Relaxed surfaces of YGa3 (Pm-3m)

Miller indices refer to the conventional cell with roughly a = 4.2 Å. A slab's termination, or an adsorbate's site, needn't be the most stable one. Unless it was free, the lattice is the bulk crystal's, which may come from another functional.

A (211) slab (21 Ga and 7 Y atoms), relaxed in r2SCAN:
28
Lattice="6.0063 0 0 0 7.3562 0 0 0 27.4371" pbc="T T F"
Ga 2.896 2.484 8.454
Y 5.899 2.127 8.56
Ga 5.899 6.385 8.586
Ga 1.592 4.599 9.201
Ga 4.199 4.6 9.199
Y 2.895 7.234 10.119
Ga 5.897 0.3 10.831
Ga 1.501 2.47 11.039
Ga 4.287 2.471 11.037
Ga 2.894 4.877 11.906
Y 5.897 4.894 11.907
Ga 1.504 7.27 12.926
Ga 4.285 7.27 12.926
Y 2.895 2.452 13.719
Ga 5.898 2.452 13.719
Ga 1.504 4.99 14.511
Ga 4.285 4.99 14.511
Ga 2.894 0.027 15.531
Y 5.897 0.01 15.53
Ga 1.501 2.434 16.398
Ga 4.287 2.433 16.4
Ga 5.897 4.604 16.606
Y 2.895 5.026 17.318
Ga 1.592 0.305 18.236
Ga 4.199 0.304 18.238
Y 5.899 2.777 18.877
Ga 5.899 5.875 18.851
Ga 2.896 2.42 18.983

A (211) slab (21 Ga and 7 Y atoms), relaxed in r2SCAN with the first 12 atoms held:
28
Lattice="6.0063 0 0 0 7.3562 0 0 0 26.5701" pbc="T T F"
Ga 0 0 11.118
Y 3.003 0 11.118
Ga 1.502 2.452 11.985
Ga 4.505 2.452 11.985
Y 0 4.904 12.852
Ga 3.003 4.904 12.852
Ga 1.502 0 13.719
Ga 4.505 0 13.719
Ga 0 2.452 14.585
Y 3.003 2.452 14.585
Ga 1.502 4.904 15.452
Ga 4.505 4.904 15.452
Ga 0 5.098 7.707
Y 3.003 4.776 7.796
Ga 1.331 7.23 8.498
Ga 4.675 7.23 8.498
Ga 3.003 1.912 8.63
Y 0 2.457 9.324
Ga 1.448 4.943 10.238
Ga 4.558 4.943 10.238
Ga 3.003 7.26 16.136
Y 0 0.012 16.341
Ga 1.461 2.554 17.319
Ga 4.545 2.554 17.319
Ga 0 4.73 18.031
Y 3.003 4.997 18.02
Ga 1.704 0.307 18.693
Ga 4.302 0.307 18.693

A (111) slab (18 Ga and 6 Y atoms), relaxed in r2SCAN:
24
Lattice="6.0063 0 0 3.0031 5.2016 0 0 0 27.5603" pbc="T T F"
Ga 3.003 0.128 7.53
Ga 1.612 2.537 7.53
Ga 4.394 2.537 7.53
Y 0 0 7.702
Ga 1.553 0.897 10.042
Ga 4.453 0.897 10.042
Ga 3.003 3.408 10.042
Y 6.006 3.468 10.087
Ga 6.006 1.736 12.531
Ga 4.507 4.334 12.531
Ga 7.506 4.334 12.531
Y 3.003 1.734 12.561
Y 0 0 15
Ga 4.507 2.602 15.029
Ga 7.506 2.602 15.029
Ga 6.006 5.199 15.029
Ga 1.45 0.837 17.518
Ga 4.556 0.837 17.518
Ga 3.003 3.527 17.518
Y 6.006 3.468 17.473
Y 3.003 1.734 19.858
Ga 6.006 1.606 20.03
Ga 4.394 4.398 20.03
Ga 7.618 4.398 20.03

A (221) slab (24 Ga and 8 Y atoms), relaxed in r2SCAN:
32
Lattice="6.0063 0 0 3.0031 9.0094 0 0 0 26.6256" pbc="T T F"
Ga 2.901 7.105 7.832
Y 5.907 8.005 8.446
Ga 5.916 0.665 8.85
Ga 4.55 5.443 9.024
Ga 7.268 5.444 9.03
Ga 5.909 3.257 9.408
Y 2.906 2.96 9.781
Ga 1.639 0.38 10.747
Ga 4.183 0.385 10.74
Ga 5.913 6.914 11.184
Y 2.91 7.02 11.176
Ga 4.45 4.537 11.823
Ga 7.377 4.538 11.825
Y 5.912 2.041 12.544
Ga 2.91 2.037 12.655
Ga 4.411 8.51 13.314
Ga 7.414 8.508 13.311
Ga 2.91 5.971 13.971
Y 5.912 5.967 14.082
Ga 1.37 3.47 14.801
Ga 4.45 3.472 14.803
Y 2.91 0.989 15.45
Ga 5.913 1.094 15.442
Ga 4.183 7.623 15.885
Ga 7.646 7.628 15.879
Y 2.906 5.048 16.845
Ga 5.909 4.751 17.217
Ga 1.262 2.564 17.595
Ga 4.55 2.565 17.602
Ga 5.916 7.344 17.776
Y 5.907 0.004 18.18
Ga 2.901 0.903 18.793

A (100) slab (24 Ga and 8 Y atoms), relaxed in r2SCAN with the first 16 atoms held:
32
Lattice="4.2471 0 0 0 8.4942 0 0 0 30.1648" pbc="T T F"
Y 0 0 11.897
Ga 2.124 2.124 11.897
Y 0 4.247 11.897
Ga 2.124 6.371 11.897
Ga 2.124 0 14.021
Ga 0 2.124 14.021
Ga 2.124 4.247 14.021
Ga 0 6.371 14.021
Y 0 0 16.144
Ga 2.124 2.124 16.144
Y 0 4.247 16.144
Ga 2.124 6.371 16.144
Ga 2.124 0 18.268
Ga 0 2.124 18.268
Ga 2.124 4.247 18.268
Ga 0 6.371 18.268
Y 0 4.248 7.65
Y 0 8.493 7.65
Ga 2.123 2.124 7.824
Ga 2.124 6.371 7.814
Ga 2.123 0.002 9.736
Ga 0 2.124 9.737
Ga 2.123 4.245 9.736
Ga 4.247 6.371 9.735
Ga 2.127 2.124 19.922
Ga 2.128 6.371 20.246
Y 0.003 0.1 20.506
Y 0.003 4.147 20.506
Ga 2.123 2.124 22.406
Ga 2.125 4.774 22.671
Ga 4.245 6.371 22.654
Ga 2.125 7.967 22.671
